Relaxed point defects in AgCuInGaTe4 (I-4)

Each is one defect in a periodic cell, named by the atoms that it adds and removes. Nearby atoms may have rearranged, and its site needn't be the most stable one. Unless it was free, the lattice is the bulk crystal's, which may come from another functional.

Pd in place of one Ag atom (Ag15Cu16Ga16In16PdTe64, charge +1, atomic moments summing to 1.5 μB), relaxed in r2SCAN+rVV10:
128
Lattice="0 -12.5116 -12.2502 -12.5116 0 -12.2502 12.5116 0 -12.2502" pbc="T T T"
Pd 0.003 -12.508 -36.739
Te 1.389 -10.897 -32.192
Ga -0.003 -12.51 -30.631
Ag 3.123 -9.396 -30.637
Te -1.615 -11.104 -29.1
Te 4.64 -11.107 -29.099
Te 1.611 -7.677 -29.104
Cu -3.131 -12.51 -27.578
In -6.254 -9.381 -27.55
In -0.001 -9.39 -27.551
In 6.248 -9.38 -27.557
In -0.016 -3.112 -27.516
Te 1.733 -4.76 -26.054
Te -4.526 -11.008 -26.046
Te 1.733 -11.009 -26.045
Te 7.983 -10.999 -26.049
Te -1.728 -7.762 -26.046
Te 4.523 -7.758 -26.044
Ag -6.257 -12.51 -24.499
Ag 0 -12.508 -24.499
Ag 6.251 -12.504 -24.501
Ga -9.382 -9.383 -24.485
Ga -3.127 -9.384 -24.508
Ga 3.127 -9.385 -24.503
Ag 0.003 -6.256 -24.5
Ga -3.132 -3.121 -24.483
Te 11.036 -10.828 -23.083
Te 1.477 -1.683 -23.089
Te -7.765 -10.792 -22.964
Te -1.515 -10.789 -22.972
Te 4.737 -10.79 -22.969
Te -4.745 -7.976 -22.979
Te 1.515 -7.979 -22.971
Te 7.761 -7.976 -22.967
Te -1.517 -4.542 -22.969
Te 4.747 -4.537 -22.967
In 9.397 -12.491 -21.459
Cu 0.018 -3.092 -21.499
In 3.109 -0.015 -21.463
Cu -6.254 -9.381 -21.445
Cu 0.004 -9.388 -21.45
Cu 6.248 -9.385 -21.447
In -3.135 -6.264 -21.421
In 3.127 -6.258 -21.433
In 9.378 -6.253 -21.434
In -9.383 -6.246 -21.42
Te -4.85 -10.883 -19.916
Te 1.399 -10.889 -19.914
Te 7.65 -10.89 -19.924
Te -7.655 -7.879 -19.92
Te -1.393 -7.882 -19.92
Te 4.857 -7.878 -19.919
Te 11.11 -7.894 -19.947
Te -4.857 -4.631 -19.918
Te 1.4 -4.612 -19.945
Te 7.654 -4.631 -19.918
Te -1.39 -1.612 -19.946
Te 4.861 -1.617 -19.931
Ga -6.248 -12.504 -18.376
Ag -3.117 -9.387 -18.363
Ag 3.13 -9.376 -18.372
Ag 9.384 -9.385 -18.384
Ga -6.257 -6.255 -18.377
Ga 6.255 -6.254 -18.379
Ga -0.01 -6.239 -18.387
Ag -3.123 -3.108 -18.389
Ag 3.129 -3.115 -18.388
Ag 9.381 -3.127 -18.374
Te 7.87 -7.666 -16.853
Te -1.618 -4.834 -16.854
Te 4.638 -4.842 -16.856
Te -4.645 -1.404 -16.85
Te -1.607 -11.107 -16.828
Te 4.624 -11.1 -16.827
Te -4.644 -7.664 -16.848
Te 1.604 -7.662 -16.848
Te -7.87 -4.85 -16.848
Te 10.903 -4.846 -16.845
Te 1.61 -1.406 -16.85
Te 7.884 -1.409 -16.828
Cu 3.102 -12.499 -15.286
In 0.014 -9.399 -15.268
Cu -9.385 -6.266 -15.337
Cu -3.128 -6.251 -15.335
Cu 9.388 -6.264 -15.334
Cu 3.122 -6.25 -15.338
In -6.25 -3.133 -15.308
In -0.005 -3.12 -15.3
In 6.249 -3.129 -15.3
Cu 3.125 -0.004 -15.327
Cu 9.411 -0.015 -15.286
Te -1.732 -7.752 -13.802
Te 4.51 -7.762 -13.804
Te -4.521 -4.752 -13.796
Te 1.727 -4.749 -13.8
Te 8.005 -4.743 -13.807
Te -7.98 -1.513 -13.798
Te -1.734 -1.5 -13.793
Te 4.523 -1.503 -13.795
Te 1.689 -11.063 -13.703
Te 10.828 -1.445 -13.698
Ga -3.135 -9.367 -12.259
Ag -6.254 -6.253 -12.251
Ag -0.006 -6.246 -12.251
Ag 6.26 -6.249 -12.263
Ga -9.376 -3.143 -12.262
Ga -3.129 -3.125 -12.252
Ga 3.125 -3.128 -12.258
Te 1.512 -7.965 -10.721
Te -1.519 -4.531 -10.72
Te 4.743 -4.536 -10.728
Te -4.742 -1.72 -10.721
Te 1.511 -1.724 -10.724
Te 7.76 -1.714 -10.714
Cu -0.018 -9.417 -9.244
Cu -6.251 -3.129 -9.199
Cu -0.006 -3.126 -9.198
Cu 6.252 -3.131 -9.195
In -3.127 0.001 -9.18
In 3.121 -0.002 -9.181
Te 1.393 -4.627 -7.665
Te -1.399 -1.621 -7.667
Te 4.849 -1.627 -7.668
Ga 0.002 -6.266 -6.135
Ag 3.118 -3.12 -6.11
Ga -0.001 0 -6.122
Ga 6.243 -0.002 -6.126
Te 1.605 -1.404 -4.576

Pd in place of one Ag atom (Ag15Cu16Ga16In16PdTe64, charge -1), relaxed in r2SCAN+rVV10:
128
Lattice="0 -12.5116 -12.2502 -12.5116 0 -12.2502 12.5116 0 -12.2502" pbc="T T T"
Te 1.406 -10.897 -32.18
Ga 0.003 -12.509 -30.644
Ag -3.125 -9.38 -30.62
Ag 3.122 -9.39 -30.622
Te -1.608 -11.108 -29.094
Te 4.653 -11.107 -29.093
Te 1.609 -7.659 -29.095
In 0 -9.382 -27.557
In 6.262 -9.392 -27.536
Te -4.535 -11.009 -26.041
Te 1.732 -11.004 -26.043
Te 8.002 -11.005 -26.034
Te -1.725 -7.761 -26.037
Te 4.525 -7.758 -26.04
Te 1.721 -4.731 -26.049
Pd -12.499 -12.506 -24.497
Ag 0.001 -12.509 -24.492
Ga -3.13 -9.387 -24.509
Ga 3.128 -9.38 -24.498
Ga 9.433 -9.413 -24.469
Ag 6.262 -6.259 -24.481
Ag 0.002 -6.238 -24.489
Ga 3.083 -3.107 -24.467
Te 11.096 -10.859 -23.042
Te -7.79 -10.794 -22.958
Te -1.519 -10.79 -22.964
Te 4.74 -10.791 -22.966
Te -4.739 -7.981 -22.968
Te 1.518 -7.973 -22.963
Te 7.783 -7.991 -22.969
Te -1.52 -4.514 -22.973
Te 4.736 -4.532 -22.969
Te 1.426 -1.655 -23.04
In 9.421 -12.462 -21.467
Cu 0.019 -3.101 -21.47
In 3.096 -0.046 -21.469
Cu -6.265 -9.387 -21.447
Cu 0.004 -9.384 -21.441
Cu 6.255 -9.383 -21.443
In 9.378 -6.269 -21.425
In -3.119 -6.247 -21.445
In 3.133 -6.247 -21.424
Te -4.854 -10.886 -19.914
Te 1.4 -10.891 -19.909
Te 7.657 -10.889 -19.916
Te -7.658 -7.875 -19.917
Te -1.397 -7.869 -19.918
Te 4.856 -7.878 -19.914
Te 11.119 -7.894 -19.933
Te -4.851 -4.637 -19.914
Te 1.399 -4.618 -19.928
Te 7.661 -4.635 -19.914
Te -1.401 -1.612 -19.927
Te 4.863 -1.621 -19.918
Ga 6.252 -12.498 -18.378
Ag -3.117 -9.385 -18.362
Ag 3.134 -9.384 -18.359
Ga -6.255 -6.256 -18.378
Ga 6.258 -6.256 -18.379
Ga 12.497 -6.261 -18.384
Ga 0.014 -6.247 -18.383
Ag -3.119 -3.116 -18.372
Ag 3.132 -3.124 -18.369
Ag 9.383 -3.124 -18.359
Te -1.601 -11.1 -16.831
Te 4.632 -11.116 -16.827
Te -4.648 -7.666 -16.839
Te 1.612 -7.658 -16.842
Te 7.865 -7.666 -16.842
Te -1.611 -4.852 -16.845
Te 10.899 -4.855 -16.842
Te -7.865 -4.849 -16.841
Te 4.651 -4.846 -16.843
Te -4.654 -1.408 -16.842
Te 1.61 -1.404 -16.844
Te 7.882 -1.396 -16.825
Cu 3.099 -12.503 -15.298
In 0.046 -9.416 -15.268
In 6.245 -9.383 -15.308
Cu -3.121 -6.269 -15.317
Cu 3.132 -6.253 -15.324
Cu 9.383 -6.264 -15.321
Cu -9.391 -6.246 -15.317
In -6.264 -3.123 -15.286
In 0 -3.129 -15.308
In 6.268 -3.129 -15.307
In 12.465 -3.096 -15.268
Cu -3.133 0 -15.324
Cu 3.133 -0.005 -15.322
Te -1.72 -7.783 -13.799
Te 4.525 -7.764 -13.794
Te -4.522 -4.755 -13.791
Te 1.729 -4.752 -13.792
Te 8 -4.74 -13.795
Te -8.003 -1.511 -13.783
Te -1.73 -1.508 -13.792
Te 4.537 -1.505 -13.79
Te 1.672 -11.091 -13.722
Te 10.855 -1.414 -13.714
Ga 3.111 -9.426 -12.291
Ag 6.262 -6.249 -12.25
Ga 3.131 -3.127 -12.26
Ga 9.411 -3.08 -12.288
Ag -0.002 -6.269 -12.245
Ga -3.127 -3.132 -12.248
Ag -6.275 0 -12.239
Ag 6.273 -0.001 -12.235
Te 1.525 -7.995 -10.731
Te -1.518 -4.542 -10.714
Te 4.742 -4.529 -10.717
Te -4.741 -1.723 -10.719
Te 1.518 -1.725 -10.716
Te 7.795 -1.717 -10.706
Cu -0.013 -9.408 -9.225
In 3.121 -6.264 -9.195
Cu -6.254 -3.135 -9.195
Cu -0.005 -3.133 -9.192
Cu 6.269 -3.125 -9.195
In -3.132 -0.002 -9.175
In 3.127 0 -9.173
Te 1.4 -4.641 -7.667
Te -1.399 -1.621 -7.664
Te 4.859 -1.623 -7.665
Ag 3.121 -3.12 -6.113
Ga -6.247 -0.01 -6.127
Ga -0.002 0.001 -6.115
Te 1.601 -1.411 -4.581
Cu -3.095 -0.015 -3.043

Pd in place of one Ag atom (Ag15Cu16Ga16In16PdTe64, atomic moments summing to 0.8 μB), relaxed in r2SCAN+rVV10:
128
Lattice="0 -12.5116 -12.2502 -12.5116 0 -12.2502 12.5116 0 -12.2502" pbc="T T T"
Te 1.403 -10.9 -32.178
Ag -3.124 -9.383 -30.622
Ag 3.131 -9.388 -30.619
Te -1.61 -11.108 -29.094
Te 4.648 -11.112 -29.091
Te 1.61 -7.667 -29.097
Cu -3.132 -12.51 -27.574
In -0.001 -9.386 -27.554
In 6.255 -9.384 -27.552
Te 7.991 -11.004 -26.052
Te 1.722 -4.75 -26.056
Te -4.532 -11.007 -26.044
Te 1.732 -11.007 -26.046
Te -1.727 -7.76 -26.044
Te 4.524 -7.76 -26.044
Ag 0.001 -12.51 -24.496
Ag 6.266 -12.509 -24.494
Ga -3.129 -9.384 -24.512
Ga 3.126 -9.383 -24.505
Ag 6.26 -6.258 -24.493
Ag -0.006 -6.244 -24.492
Te 11.043 -10.833 -23.086
Te 1.465 -1.686 -23.089
Te -7.773 -10.788 -22.964
Te -1.519 -10.788 -22.972
Te 4.74 -10.789 -22.973
Te -4.741 -7.98 -22.975
Te 1.512 -7.977 -22.974
Te 7.772 -7.984 -22.972
Te -1.523 -4.528 -22.962
Te 4.74 -4.534 -22.975
In 9.411 -12.488 -21.468
Cu 12.497 -9.431 -21.487
Cu 0.021 -3.086 -21.487
In 3.099 -0.019 -21.476
Cu -6.258 -9.382 -21.446
Cu 0.002 -9.386 -21.449
Cu 6.258 -9.388 -21.45
In -3.132 -6.257 -21.436
In 3.124 -6.253 -21.435
In 9.386 -6.263 -21.438
Cu -6.254 -3.133 -21.442
Te -4.853 -10.888 -19.919
Te 1.4 -10.892 -19.92
Te 7.661 -10.893 -19.922
Te -7.658 -7.878 -19.918
Te -1.398 -7.875 -19.923
Te 4.859 -7.876 -19.925
Te 11.118 -7.902 -19.945
Te -4.852 -4.634 -19.913
Te 1.399 -4.609 -19.94
Te 7.657 -4.637 -19.927
Te -1.396 -1.611 -19.931
Te 4.854 -1.615 -19.93
Ga 6.246 -12.509 -18.379
Ag -3.12 -9.386 -18.369
Ag 3.134 -9.378 -18.379
Ga -6.256 -6.256 -18.382
Ga 6.257 -6.254 -18.384
Ga -0.007 -6.239 -18.393
Ag -3.124 -3.116 -18.371
Ag 3.131 -3.117 -18.375
Ag 9.377 -3.129 -18.379
Ga 0.001 0 -18.383
Te 1.608 -7.66 -16.856
Te 4.646 -4.843 -16.852
Te -1.6 -11.106 -16.837
Te 4.622 -11.108 -16.831
Te -4.645 -7.666 -16.847
Te 7.867 -7.665 -16.85
Te -7.868 -4.851 -16.848
Te -1.614 -4.846 -16.844
Te 10.902 -4.848 -16.849
Te -4.65 -1.403 -16.844
Te 1.61 -1.406 -16.842
Te 7.891 -1.406 -16.827
Cu 3.092 -12.497 -15.293
In 0.03 -9.406 -15.282
In 6.251 -9.384 -15.308
Cu -9.387 -6.254 -15.327
Cu -3.127 -6.264 -15.326
Cu 3.125 -6.252 -15.335
Cu 9.388 -6.263 -15.331
In -6.257 -3.131 -15.303
In 0 -3.128 -15.302
In 6.26 -3.128 -15.306
In 12.485 -3.105 -15.275
Cu 3.131 -0.008 -15.32
Cu 9.424 -0.019 -15.289
Te -1.721 -7.767 -13.806
Te 4.527 -7.754 -13.804
Te -4.522 -4.753 -13.795
Te 1.73 -4.755 -13.795
Te 7.997 -4.748 -13.805
Te -7.991 -1.51 -13.802
Te -1.731 -1.505 -13.794
Te 4.534 -1.507 -13.791
Te 1.698 -11.048 -13.698
Te 10.823 -1.458 -13.681
Pd 0.005 -12.506 -12.257
Ga -3.122 -9.378 -12.263
Ga 3.14 -9.38 -12.261
Ag 6.262 -6.247 -12.251
Ga -9.388 -3.135 -12.264
Ga -3.127 -3.128 -12.254
Ga 3.129 -3.129 -12.261
Ag 0.004 -6.267 -12.244
Ga 9.373 -3.123 -12.248
Ag -6.269 0 -12.248
Te 1.522 -7.987 -10.718
Te -1.513 -4.537 -10.724
Te 4.74 -4.532 -10.721
Te -4.744 -1.724 -10.725
Te 1.517 -1.726 -10.722
Te 7.77 -1.721 -10.705
In 3.127 -6.257 -9.186
Cu -6.26 -3.131 -9.202
Cu -0.003 -3.131 -9.198
In -3.131 -0.001 -9.185
In 3.126 -0.002 -9.183
Te 1.398 -4.638 -7.67
Te -1.4 -1.622 -7.671
Te 4.853 -1.624 -7.668
Ga 0.001 -6.267 -6.14
Ag 3.12 -3.122 -6.117
Ga -6.245 0.001 -6.127
Ga -0.001 -0.001 -6.13
Te 1.599 -1.406 -4.584

One In vacancy (Ag8Cu8Ga8In7Te32), relaxed in r2SCAN+rVV10:
63
Lattice="-12.5116 0 0 0 -12.5116 0 18.7674 18.7674 12.2502" pbc="T T T"
Ag 0 -6.255 0.007
Ag 0 -0.001 0.007
Te 1.512 -7.994 1.539
Te -4.763 -7.949 1.527
Te -7.756 -4.529 1.486
Te -1.525 -4.524 1.535
Te -4.756 -1.727 1.486
Te 1.525 -1.732 1.535
Te -7.749 1.693 1.527
Te -1.512 1.739 1.539
In 3.141 -6.229 3.04
Cu -6.256 -3.128 3.026
In -3.141 -0.027 3.04
In -3.101 -6.269 3.085
Cu 0 -3.128 3.063
In 3.101 0.013 3.085
Cu -6.256 3.128 3.063
Cu 0 3.128 3.099
Te 1.396 -4.653 4.59
Te -4.867 -4.64 4.587
Te -1.396 -1.603 4.59
Te 4.867 -1.615 4.587
Te -4.821 1.635 4.598
Te 1.401 1.628 4.64
Te -1.401 4.628 4.64
Te 4.821 4.621 4.598
Ag -3.127 -3.128 6.118
Ag 3.127 -3.128 6.118
Ga 6.258 0.023 6.137
Ga 6.254 6.233 6.137
Ga -0.113 0.08 6.217
Ag 9.474 3.003 6.227
Ag 3.038 3.253 6.227
Ga 0.113 6.176 6.217
Te 10.906 7.648 7.646
Te 1.605 11.119 7.646
Te 4.607 1.418 7.662
Te 7.904 4.838 7.662
Te 4.611 7.636 7.671
Te 7.901 11.132 7.671
Te 11.086 1.552 7.879
Te 1.426 4.704 7.879
Cu 3.074 6.174 9.139
Cu 9.437 12.594 9.139
In 6.256 3.128 9.196
Cu 9.466 6.202 9.237
In 6.256 9.384 9.188
In 12.512 9.384 9.179
Cu 3.046 12.565 9.237
Te 10.936 4.554 10.496
Te 14.088 14.214 10.496
Te 4.52 4.733 10.729
Te 8.004 7.738 10.704
Te 14.222 7.735 10.713
Te 4.508 11.029 10.704
Te 10.801 11.032 10.713
Te 7.991 14.034 10.729
Ag 12.387 6.166 12.148
Ag 12.636 12.601 12.148
Ga 9.406 9.382 12.239
Ga 15.617 9.386 12.239
Ga 15.56 15.526 12.159
Ga 9.463 15.753 12.159

One Te vacancy (Ag6Cu6Ga6In6Te23, charge +2), relaxed in r2SCAN+rVV10:
47
Lattice="3.1279 -9.3837 -6.1251 3.1279 9.3837 -6.1251 9.3837 -3.1279 6.1251" pbc="T T T"
Cu 6.303 -3.165 -9.204
Te 4.876 -1.595 -7.755
Te 7.664 -4.666 -7.677
Te 4.801 4.596 -7.654
Te 11.12 -1.673 -7.594
Ga 6.231 -6.275 -6.187
Ag 9.309 -3.158 -6.112
Ag 3.189 -3.102 -6.119
Ga 5.864 -0.328 -5.762
Te 7.942 -7.537 -4.606
Te 4.733 -4.818 -4.604
Te 10.915 -4.806 -4.603
Te 7.867 -1.396 -4.559
Te 14.13 -1.436 -4.627
Te 10.878 1.337 -4.605
Te 7.799 4.851 -4.597
Te 4.639 7.652 -4.618
Te 4.555 1.485 -4.546
In 6.73 -9.696 -3.492
Cu 2.813 -5.855 -3.442
Cu 3.104 -0.016 -3.063
In 12.481 3.102 -3.082
Cu 9.347 6.233 -3.075
Cu 9.496 -6.238 -3.05
In 6.279 -3.141 -2.978
In 12.462 -3.061 -3.049
Cu 9.354 0.018 -3.034
In 6.296 3.098 -3.008
Te 8.061 -4.741 -1.564
Te 10.78 4.73 -1.564
Te 10.841 -7.755 -1.525
Te 4.525 -1.505 -1.534
Te 10.745 -1.498 -1.518
Te 1.704 1.485 -1.544
Te 7.983 1.493 -1.488
Ga 3.098 -3.15 -0.072
Ga 9.419 -9.358 -0.029
Ga 9.392 -3.126 0.036
Ag 6.228 -0.012 0.04
Ag 12.416 0.026 -0.006
Ga 9.388 3.15 0.002
Ag 12.501 6.224 -0.038
Ag 6.571 -5.96 0.301
Te 11 -4.56 1.54
Te 7.757 -1.737 1.554
Te 10.984 1.752 1.555
In 9.386 -0.009 3.056

One Te vacancy (Ag6Cu6Ga6In6Te23), relaxed in r2SCAN+rVV10:
47
Lattice="3.1279 -9.3837 -6.1251 3.1279 9.3837 -6.1251 9.3837 -3.1279 6.1251" pbc="T T T"
Cu 6.253 -3.175 -9.197
In 8.821 0.177 -8.543
Te 7.667 -4.723 -7.655
Te 4.912 -1.626 -7.667
Te 11.023 -1.574 -7.718
Te 4.82 4.707 -7.596
Ga 6.685 0.028 -6.498
Ag 9.435 -3.197 -6.152
Ga 12.488 -0.064 -6.162
Ga 6.305 -6.358 -6.082
Ag 3.168 3.042 -6.089
Te 4.888 1.306 -4.832
Te 10.893 -4.945 -4.583
Te 4.695 -4.832 -4.621
Te 7.939 -1.437 -4.635
Te 14.139 -1.449 -4.61
Te 10.903 1.36 -4.578
Te 7.812 4.85 -4.592
Te 4.666 7.714 -4.462
Te 7.591 -7.831 -4.334
Cu 2.788 -5.849 -3.379
Cu 3.255 0.038 -3.215
Cu 9.319 -6.385 -3.14
In 12.52 -3.205 -3.066
In 6.252 -3.067 -3.085
In 6.223 3.048 -3.098
Cu 9.342 6.253 -3.076
Cu 9.358 -0.019 -3.048
Te 8.027 -4.711 -1.633
Te 10.824 -1.525 -1.563
Te 1.801 1.483 -1.617
Te 10.772 -7.796 -1.537
Te 4.552 -1.445 -1.546
Te 7.935 1.47 -1.505
Te 10.76 4.774 -1.522
Ag 12.507 -6.263 -0.019
Ga 9.383 -3.101 -0.024
Ga 3.127 -3.011 0.033
Ag 0.098 -0.029 -0.025
Ga 9.398 3.08 -0.009
Ag 6.156 0.078 0.135
Ag 6.553 -5.992 0.235
Te 11.004 -4.513 1.505
Te 7.749 -1.728 1.534
Te 11.018 1.662 1.52
In 9.364 -6.212 3.056
In 9.388 -0.02 3.068

One Te vacancy (Ag6Cu6Ga6In6Te23, charge -2), loosely relaxed in r2SCAN+rVV10:
47
Lattice="3.1279 -9.3837 -6.1251 3.1279 9.3837 -6.1251 9.3837 -3.1279 6.1251" pbc="T T T"
Cu 6.265 -2.991 -9.161
Te 11.074 -1.567 -7.857
Te 7.696 -4.556 -7.649
Te 5.083 -1.358 -7.556
Te 4.818 4.6 -7.61
Ag 8.635 2.257 -6.502
Ag 3.285 -3.026 -6.22
Ga 12.507 -0.106 -6.225
Ga 6.384 -6.269 -6.144
Ag 9.503 -3.041 -6.125
Ga 6.657 0.594 -6.108
Ag 3.191 9.238 -6.064
Ag 3.095 3.073 -6.02
Ga 6.237 6.271 -6.041
Te 7.891 4.616 -4.769
Te 7.974 -7.676 -4.662
Te 10.832 1.34 -4.736
Te 4.753 -4.815 -4.632
Te 7.85 -1.431 -4.572
Te 14.152 -1.439 -4.615
Te 10.918 -4.819 -4.539
Te 4.584 1.372 -4.457
Te 4.824 7.753 -4.421
Cu 2.894 -5.899 -3.371
Cu 9.311 6.113 -3.153
Cu 9.438 -0.082 -3.096
In 12.443 3.026 -3.116
Cu 9.332 -6.222 -3.031
In 6.358 -3.152 -2.999
In 12.593 -3.161 -2.985
Cu 3.043 -0.04 -2.992
In 6.2 3.125 -3.037
In 6.052 -8.731 -2.653
Te 8.035 1.5 -1.578
Te 10.819 -7.745 -1.524
Te 4.521 -1.575 -1.533
Te 10.791 -1.57 -1.496
Te 1.692 1.53 -1.477
Te 10.783 4.711 -1.549
Te 7.841 -4.921 -1.379
Ag 6.313 -0.061 -0.064
Ga 9.349 -3.225 -0.004
Ga 9.365 3.115 0.03
Te 10.992 -4.603 1.553
Te 7.778 -1.778 1.555
Te 11.027 1.786 1.593
In 9.392 0.005 3.058

One Te vacancy (Ag6Cu6Ga6In6Te23, charge -1, atomic moments summing to 0.7 μB), loosely relaxed in r2SCAN+rVV10:
47
Lattice="3.1279 -9.3837 -6.1251 3.1279 9.3837 -6.1251 9.3837 -3.1279 6.1251" pbc="T T T"
Cu 6.275 -3.007 -9.154
In 9.174 0.502 -8.733
Te 11.09 -1.577 -7.825
Te 7.706 -4.572 -7.636
Te 5.071 -1.383 -7.566
Te 4.802 4.631 -7.611
Ag 8.593 2.215 -6.53
Ag 3.266 -3.034 -6.193
Ga 6.643 0.458 -6.152
Ga 6.37 -6.277 -6.133
Ag 9.491 -3.038 -6.118
Ga 6.258 6.276 -6.057
Ag 3.221 9.27 -6.084
Ag 3.095 3.085 -6.026
Te 7.905 4.604 -4.792
Te 10.828 1.367 -4.733
Te 7.899 -7.697 -4.569
Te 4.735 -4.822 -4.63
Te 7.884 -1.403 -4.561
Te 14.155 -1.441 -4.616
Te 10.913 -4.819 -4.533
Te 4.655 1.388 -4.524
Te 4.812 7.753 -4.415
Cu 2.87 -5.893 -3.363
Cu 9.318 6.104 -3.167
Cu 3.096 -0.031 -3.051
Cu 9.45 -0.04 -3.071
In 12.437 3.059 -3.118
Cu 9.339 -6.224 -3.037
In 6.329 -3.138 -3.02
In 12.58 -3.148 -2.987
In 6.233 3.138 -3.029
Te 10.823 -7.74 -1.528
Te 10.787 -1.563 -1.492
Te 4.531 -1.543 -1.536
Te 1.737 1.522 -1.523
Te 8.017 1.507 -1.54
Te 10.785 4.732 -1.535
Te 7.827 -4.905 -1.415
Ga 9.389 -9.458 -0.078
Ga 9.334 -3.22 -0.014
Ag 6.283 -0.027 -0.014
Ga 9.375 3.129 0.041
Te 10.987 -4.587 1.536
Te 7.772 -1.772 1.552
Te 11.032 1.783 1.596
In 9.394 0.003 3.057

One Te vacancy (Ag6Cu6Ga6In6Te23, charge +2), relaxed in HSE06:
47
Lattice="3.1279 -9.3837 -6.1251 3.1279 9.3837 -6.1251 9.3837 -3.1279 6.1251" pbc="T T T"
Cu 6.315 -3.173 -9.203
Te 4.878 -1.568 -7.756
Te 7.677 -4.696 -7.669
Te 4.78 4.632 -7.651
Te 11.114 -1.65 -7.595
Ga 6.224 -6.275 -6.184
Ag 9.31 -3.157 -6.115
Ag 3.191 -3.094 -6.129
Ga 5.845 -0.344 -5.737
Te 7.923 -7.539 -4.601
Te 4.745 -4.803 -4.611
Te 10.934 -4.801 -4.608
Te 7.851 -1.405 -4.552
Te 14.106 -1.438 -4.626
Te 10.903 1.351 -4.604
Te 7.783 4.844 -4.605
Te 4.661 7.658 -4.627
Te 4.573 1.496 -4.547
In 6.739 -9.715 -3.492
Cu 2.818 -5.853 -3.43
In 12.458 -3.059 -3.052
Cu 3.104 -0.02 -3.064
In 12.481 3.106 -3.084
Cu 9.348 6.233 -3.08
Cu 9.508 -6.238 -3.038
In 6.277 -3.139 -2.98
Cu 9.355 0.031 -3.028
In 6.3 3.101 -3.009
Te 8.049 -4.717 -1.564
Te 10.789 4.71 -1.565
Te 10.86 -7.782 -1.519
Te 4.537 -1.531 -1.531
Te 10.751 -1.52 -1.517
Te 1.695 1.506 -1.547
Te 7.965 1.516 -1.479
Ga 3.104 -3.153 -0.072
Ga 9.422 -9.356 -0.028
Ga 9.391 -3.131 0.038
Ag 6.226 -0.011 0.042
Ag 12.412 0.03 -0.01
Ga 9.392 3.15 0.001
Ag 6.547 -5.977 0.275
Te 10.981 -4.571 1.536
Te 7.779 -1.729 1.549
Te 10.965 1.747 1.556
In 9.385 -0.013 3.052
Ag 9.369 -3.155 6.084

One Te vacancy (Ag6Cu6Ga6In6Te23), relaxed in HSE06:
47
Lattice="3.1279 -9.3837 -6.1251 3.1279 9.3837 -6.1251 9.3837 -3.1279 6.1251" pbc="T T T"
Cu 6.256 -3.186 -9.204
In 8.827 0.136 -8.558
Te 4.913 -1.603 -7.674
Te 11.015 -1.546 -7.701
Te 7.677 -4.752 -7.647
Te 4.804 4.742 -7.589
Ga 6.698 0.006 -6.504
Ag 9.441 -3.203 -6.151
Ga 12.494 -0.058 -6.156
Ga 6.287 -6.359 -6.082
Ag 3.17 3.04 -6.093
Te 4.935 1.316 -4.854
Te 10.921 -4.93 -4.574
Te 4.708 -4.817 -4.624
Te 14.113 -1.454 -4.611
Te 7.929 -1.444 -4.642
Te 10.93 1.377 -4.576
Te 7.798 4.848 -4.598
Te 4.672 7.719 -4.47
Te 7.549 -7.831 -4.328
Cu 2.787 -5.843 -3.371
Cu 3.273 0.042 -3.224
Cu 9.316 -6.385 -3.145
In 12.524 -3.2 -3.063
In 6.252 -3.064 -3.088
In 6.233 3.053 -3.097
Cu 9.336 6.263 -3.077
Cu 9.36 -0.014 -3.047
Te 8.017 -4.685 -1.633
Te 10.83 -1.553 -1.56
Te 1.786 1.491 -1.614
Te 10.788 -7.815 -1.535
Te 4.56 -1.47 -1.539
Te 7.922 1.487 -1.493
Te 10.762 4.748 -1.524
Ag 12.51 -6.253 -0.021
Ga 9.382 -3.105 -0.022
Ga 3.125 -3.01 0.04
Ag 0.086 -0.03 -0.027
Ga 9.394 3.084 -0.007
Ag 6.146 0.08 0.149
Ag 6.54 -5.996 0.222
Te 10.983 -4.52 1.509
Te 7.775 -1.719 1.532
Te 10.993 1.653 1.51
In 9.363 -6.207 3.064
In 9.389 -0.026 3.071

One Te vacancy (Ag6Cu6Ga6In6Te23, charge -1, atomic moments summing to 0.7 μB), relaxed in HSE06:
47
Lattice="3.1279 -9.3837 -6.1251 3.1279 9.3837 -6.1251 9.3837 -3.1279 6.1251" pbc="T T T"
Cu 6.276 -3.014 -9.151
In 9.195 0.47 -8.758
Te 11.093 -1.556 -7.811
Te 7.715 -4.597 -7.627
Te 5.058 -1.37 -7.565
Te 4.785 4.668 -7.604
Ag 8.582 2.197 -6.54
Ag 3.264 -3.039 -6.194
Ga 6.359 -6.279 -6.133
Ag 9.494 -3.04 -6.116
Ga 6.621 0.424 -6.142
Ga 6.264 6.279 -6.059
Ag 3.221 9.273 -6.084
Ag 3.096 3.086 -6.027
Te 7.881 4.589 -4.81
Te 10.858 1.38 -4.733
Te 7.873 -7.691 -4.569
Te 4.757 -4.81 -4.63
Te 7.875 -1.406 -4.561
Te 14.13 -1.443 -4.619
Te 10.94 -4.817 -4.536
Te 4.68 1.402 -4.522
Te 4.828 7.755 -4.42
Cu 2.859 -5.875 -3.365
Cu 9.311 6.108 -3.183
Cu 3.097 -0.032 -3.054
Cu 9.462 -0.038 -3.066
In 12.433 3.066 -3.114
Cu 9.335 -6.213 -3.031
In 6.333 -3.136 -3.021
In 12.581 -3.145 -2.991
In 6.239 3.145 -3.029
Te 10.834 -7.766 -1.527
Te 4.544 -1.565 -1.535
Te 10.801 -1.591 -1.485
Te 1.728 1.542 -1.523
Te 8.005 1.527 -1.533
Te 10.791 4.718 -1.539
Te 7.816 -4.866 -1.407
Ga 9.392 -9.453 -0.074
Ga 9.338 -3.219 -0.01
Ag 6.277 -0.025 -0.007
Ga 9.379 3.13 0.034
Te 10.967 -4.596 1.531
Te 7.801 -1.758 1.549
Te 11.002 1.769 1.594
In 9.393 0.001 3.066
